Relaxed crystal structures

NaLaS2 (P2/m), relaxed in r2SCAN:
{"group": "P2/m", "cell": {"a": 7.111, "b": 4.211, "c": 10.2, "beta": 90.33}, "sites": [["La", "1a", 0, 0, 0], ["La", "2n", 0.1842, 0.5, 0.6622], ["Na", "2m", 0.3349, 0, 0.3312], ["Na", "1e", 0.5, 0.5, 0], ["S", "1c", 0, 0, 0.5], ["S", "2n", 0.1464, 0.5, 0.1653], ["S", "2m", 0.3244, 0, 0.8282], ["S", "1h", 0.5, 0.5, 0.5]]}

NaLaS2 (Cm), relaxed in r2SCAN:
{"group": "Cm", "cell": {"a": 13.191, "b": 5.81, "c": 8.407, "beta": 108.58}, "sites": [["La", "2a", 0, 0, 0], ["La", "2a", 0.6678, 0, 0.8206], ["La", "2a", -0.0111, 0, 0.4798], ["Na", "2a", 0.328, 0, 0.6479], ["Na", "2a", 0.662, 0, 0.3253], ["Na", "2a", 0.3276, 0, 0.1698], ["S", "2a", 0.507, 0, 0.9834], ["S", "2a", 0.1548, 0, 0.8152], ["S", "2a", 0.8351, 0, 0.669], ["S", "2a", 0.5005, 0, 0.5017], ["S", "2a", 0.1504, 0, 0.3242], ["S", "2a", 0.8321, 0, 0.1503]]}

NaLaS2 (Cmmm), relaxed in r2SCAN:
{"group": "Cmmm", "cell": {"a": 5.766, "b": 18.136, "c": 5.815}, "sites": [["La", "2a", 0, 0, 0], ["La", "4j", 0, 0.1667, 0.5], ["Na", "4i", 0, 0.3382, 0], ["Na", "2c", 0.5, 0, 0.5], ["S", "2d", 0, 0, 0.5], ["S", "4i", 0, 0.1591, 0], ["S", "4j", 0, 0.3235, 0.5], ["S", "2b", 0.5, 0, 0]]}

NaGdS2 (C2/m), relaxed in r2SCAN:
{"group": "C2/m", "cell": {"a": 7.083, "b": 11.903, "c": 6.978, "beta": 110.93}, "sites": [["Gd", "2a", 0, 0, 0], ["Gd", "4h", 0, 0.1711, 0.5], ["Na", "4g", 0, 0.3381, 0], ["Na", "2d", 0, 0.5, 0.5], ["S", "4i", 0.2235, 0, 0.7491], ["S", "8j", 0.2627, 0.333, 0.741]]}

NaLaS2 (C2), relaxed in r2SCAN:
{"group": "C2", "cell": {"a": 7.189, "b": 12.52, "c": 7.159, "beta": 108.54}, "sites": [["La", "2a", 0, 0.005, 0], ["La", "2b", 0, 0.4967, 0.5], ["La", "2b", 0, 0.8277, 0.5], ["Na", "2a", 0, 0.3314, 0], ["Na", "2a", 0, 0.6643, 0], ["Na", "2b", 0, 0.1652, 0.5], ["S", "4c", 0.2431, 0.9916, 0.7444], ["S", "4c", 0.2575, 0.342, 0.7485], ["S", "4c", 0.2422, 0.661, 0.7453]]}

AgScS2 (Cm), relaxed in r2SCAN:
{"group": "Cm", "cell": {"a": 6.962, "b": 11.079, "c": 6.696, "beta": 114.55}, "sites": [["Sc", "2a", 0, 0, 0], ["Sc", "4b", -0.0006, 0.1715, 0.4965], ["Ag", "4b", 0.0207, 0.3345, 0.9359], ["Ag", "2a", 0.4942, 0, 0.3896], ["S", "2a", 0.2116, 0, 0.7642], ["S", "2a", 0.7855, 0, 0.2323], ["S", "4b", 0.2604, 0.3395, 0.7127], ["S", "4b", 0.7119, 0.3273, 0.2592]]}

NaGdS2 (R-3m), relaxed in PBEsol:
{"group": "R-3m", "cell": {"a": 3.982, "c": 19.712}, "sites": [["Na", "3a", 0, 0, 0], ["Gd", "3b", 0, 0, 0.5], ["S", "6c", 0, 0, 0.2429]]}

NaLaS2 (P2/m), relaxed in PBEsol:
{"group": "P2/m", "cell": {"a": 7.038, "b": 4.17, "c": 10.097, "beta": 90.52}, "sites": [["La", "1a", 0, 0, 0], ["La", "2n", 0.1834, 0.5, 0.6622], ["Na", "2m", 0.3346, 0, 0.3318], ["Na", "1e", 0.5, 0.5, 0], ["S", "1c", 0, 0, 0.5], ["S", "2n", 0.1445, 0.5, 0.1654], ["S", "2m", 0.3225, 0, 0.8279], ["S", "1h", 0.5, 0.5, 0.5]]}

NaLaS2 (R-3m), relaxed in PBEsol:
{"group": "R-3m", "cell": {"a": 4.187, "c": 19.604}, "sites": [["Na", "3a", 0, 0, 0], ["La", "3b", 0, 0, 0.5], ["S", "6c", 0, 0, 0.245]]}

NaAcS2 (P2/m), relaxed in PBEsol:
{"group": "P2/m", "cell": {"a": 7.159, "b": 4.298, "c": 10.405, "beta": 91.34}, "sites": [["Ac", "1a", 0, 0, 0], ["Ac", "2n", 0.1852, 0.5, 0.6639], ["Na", "2m", 0.3347, 0, 0.3337], ["Na", "1e", 0.5, 0.5, 0], ["S", "1c", 0, 0, 0.5], ["S", "2n", 0.1493, 0.5, 0.1673], ["S", "2m", 0.3291, 0, 0.8311], ["S", "1h", 0.5, 0.5, 0.5]]}

NaAcS2 (I41/amd), relaxed in PBEsol:
{"group": "I4_1/amd", "origin": 2, "cell": {"a": 5.897, "c": 12.419}, "sites": [["Na", "4a", 0, 0.75, 0.125], ["Ac", "4b", 0, 0.25, 0.375], ["S", "8e", 0, 0.25, 0.137]]}

YAgS2 (Pm), relaxed in r2SCAN:
{"group": "Pm", "cell": {"a": 6.778, "b": 3.971, "c": 9.592, "beta": 92.2}, "sites": [["Y", "1a", 0, 0, 0], ["Y", "1b", 0.1912, 0.5, 0.6648], ["Y", "1b", 0.8127, 0.5, 0.3352], ["Ag", "1a", 0.3387, 0, 0.3228], ["Ag", "1a", 0.6596, 0, 0.6489], ["Ag", "1b", 0.5332, 0.5, 0.981], ["S", "1a", 0.0011, 0, 0.5001], ["S", "1b", 0.1408, 0.5, 0.1702], ["S", "1b", 0.8577, 0.5, 0.8264], ["S", "1a", 0.3274, 0, 0.8363], ["S", "1a", 0.673, 0, 0.1643], ["S", "1b", 0.4954, 0.5, 0.4957]]}

YAgS2 (P1), relaxed in r2SCAN:
{"group": "P1", "cell": {"a": 6.789, "b": 6.841, "c": 7.058, "alpha": 101.97, "beta": 103.43, "gamma": 116.96}, "sites": [["Y", "1a", 0, 0, 0], ["Y", "1a", 0.8351, 0.1738, 0.5026], ["Y", "1a", 0.1606, 0.8235, 0.5003], ["Ag", "1a", 0.6745, 0.3501, 0.9239], ["Ag", "1a", 0.4007, 0.7886, 0.9945], ["Ag", "1a", 0.4687, 0.5202, 0.3901], ["S", "1a", 0.2275, 0.2157, 0.7691], ["S", "1a", 0.7588, 0.7729, 0.2269], ["S", "1a", 0.9603, 0.6049, 0.7529], ["S", "1a", 0.593, 0.8999, 0.706], ["S", "1a", 0.3992, 0.0957, 0.2971], ["S", "1a", 0.0138, 0.3841, 0.2407]]}
